Relaxed crystal structures

Li2Mn2(SO4)3 (Pbcn), relaxed in r2SCAN+U:
{"group": "Pbcn", "cell": {"a": 12.487, "b": 8.709, "c": 8.907}, "sites": [["Li", "8d", 0.1811, 0.2112, 0.2264], ["Mn", "8d", 0.1094, 0.2537, 0.5466], ["S", "4c", 0, 0.4457, 0.25], ["S", "8d", 0.1507, 0.105, 0.8981], ["O", "8d", 0.0387, 0.1428, 0.9268], ["O", "8d", 0.0581, 0.462, 0.64], ["O", "8d", 0.0787, 0.3439, 0.3267], ["O", "8d", 0.1643, 0.0638, 0.3903], ["O", "8d", 0.1862, 0.1727, 0.7531], ["O", "8d", 0.2186, 0.1667, 0.021]]}

MnSeO3 (Pnma), relaxed in r2SCAN+U:
{"group": "Pnma", "cell": {"a": 6.116, "b": 7.878, "c": 5.154}, "sites": [["Mn", "4b", 0, 0, 0.5], ["Se", "4c", 0.0258, 0.25, 0.9823], ["O", "4c", 0.077, 0.25, 0.3097], ["O", "8d", 0.1804, 0.0828, 0.8673]]}

Mn4B6O12Te (I-43m), relaxed in r2SCAN+U:
{"group": "I-43m", "cell": {"a": 7.917}, "sites": [["Mn", "8c", 0.1953, 0.1953, 0.1953], ["B", "12d", 0.25, 0.5, 0], ["O", "24g", 0.148, 0.148, 0.4479], ["Te", "2a", 0, 0, 0]]}

Mn4Al2B4O12Te (I-42m), relaxed in r2SCAN+U:
{"group": "I-42m", "cell": {"a": 8.295, "c": 8.071}, "sites": [["Mn", "8i", 0.1929, 0.1929, 0.1894], ["Al", "4d", 0, 0.5, 0.25], ["B", "8g", 0.2295, 0, 0.5], ["O", "8i", 0.1331, 0.1331, 0.4307], ["O", "16j", 0.4377, 0.169, 0.1371], ["Te", "2a", 0, 0, 0]]}

Mn4Al2B4PoO12 (I-42m), relaxed in r2SCAN+U:
{"group": "I-42m", "cell": {"a": 8.325, "c": 8.102}, "sites": [["Mn", "8i", 0.1975, 0.1975, 0.1947], ["Al", "4d", 0, 0.5, 0.25], ["B", "8g", 0.2295, 0, 0.5], ["O", "8i", 0.1336, 0.1336, 0.4329], ["O", "16j", 0.44, 0.1693, 0.1376], ["Po", "2a", 0, 0, 0]]}

BeMn4SiB4PoO12 (I-4), relaxed in r2SCAN+U:
{"group": "I-4", "cell": {"a": 8.136, "c": 8.102}, "sites": [["Mn", "8g", 0.1796, 0.2153, 0.1993], ["Be", "2c", 0, 0.5, 0.25], ["Si", "2d", 0, 0.5, 0.75], ["B", "8g", 0.237, -0.0061, 0.505], ["O", "8g", 0.146, 0.1349, 0.4411], ["O", "8g", 0.4328, 0.1555, 0.1409], ["O", "8g", 0.1646, 0.4603, 0.1447], ["Po", "2a", 0, 0, 0]]}

Mn4AlB5O12Te (I-4), relaxed in r2SCAN+U:
{"group": "I-4", "cell": {"a": 8.073, "c": 8.064}, "sites": [["Mn", "8g", 0.2091, 0.1752, 0.1929], ["Al", "2c", 0, 0.5, 0.25], ["B", "2d", 0, 0.5, 0.75], ["B", "8g", 0.2385, 0.0175, 0.5004], ["O", "8g", 0.1299, 0.1501, 0.4383], ["O", "8g", 0.4647, 0.1543, 0.1513], ["O", "8g", 0.161, 0.4192, 0.1331], ["Te", "2a", 0, 0, 0]]}

Mn4B6PoO12 (I-43m), relaxed in r2SCAN+U:
{"group": "I-43m", "cell": {"a": 7.94}, "sites": [["Mn", "8c", 0.2, 0.2, 0.2], ["B", "12d", 0.25, 0.5, 0], ["Po", "2a", 0, 0, 0], ["O", "24g", 0.1483, 0.1483, 0.4501]]}

BeMn8SiB10O24Te2 (P-4), relaxed in r2SCAN+U:
{"group": "P-4", "cell": {"a": 8.013, "c": 7.994}, "sites": [["Mn", "4h", 0.2098, 0.675, 0.9588], ["Mn", "4h", 0.695, 0.1954, 0.43], ["Si", "1a", 0, 0, 0], ["B", "1b", 0, 0, 0.5], ["Be", "1c", 0.5, 0.5, 0], ["B", "1d", 0.5, 0.5, 0.5], ["B", "4h", 0.2454, 0.4981, 0.2591], ["B", "4h", 0.7428, 0.0056, 0.7359], ["O", "4h", 0.1409, 0.6484, 0.209], ["O", "4h", 0.6431, 0.1448, 0.6776], ["O", "4h", 0.4548, 0.6661, 0.892], ["O", "4h", 0.948, 0.1455, 0.3989], ["O", "4h", 0.1572, 0.9346, 0.8883], ["O", "4h", 0.6462, 0.4454, 0.3994], ["Te", "2g", 0, 0.5, 0.7619]]}

Mn8Al4B8PoO24S (P-42m), relaxed in r2SCAN+U:
{"group": "P-42m", "cell": {"a": 8.251, "c": 8.027}, "sites": [["Mn", "4n", 0.1943, 0.1943, 0.1897], ["Mn", "4n", 0.6792, 0.6792, 0.6757], ["Al", "4m", 0, 0.5, 0.2512], ["B", "4k", 0.2301, 0, 0.5], ["B", "4l", 0.7288, 0.5, 0], ["O", "4n", 0.1322, 0.1322, 0.4279], ["O", "4n", 0.6319, 0.6319, 0.9273], ["O", "8o", 0.4371, 0.1696, 0.1378], ["O", "8o", 0.9315, 0.667, 0.6343], ["Po", "1a", 0, 0, 0], ["S", "1b", 0.5, 0.5, 0.5]]}

Mn4PtAl2B4O12 (I-42m), relaxed in r2SCAN+U:
{"group": "I-42m", "cell": {"a": 8.21, "c": 7.956}, "sites": [["Mn", "8i", 0.182, 0.182, 0.1761], ["Al", "4d", 0, 0.5, 0.25], ["B", "8g", 0.2292, 0, 0.5], ["O", "8i", 0.1308, 0.1308, 0.424], ["O", "16j", 0.4309, 0.1679, 0.1351], ["Pt", "2a", 0, 0, 0]]}
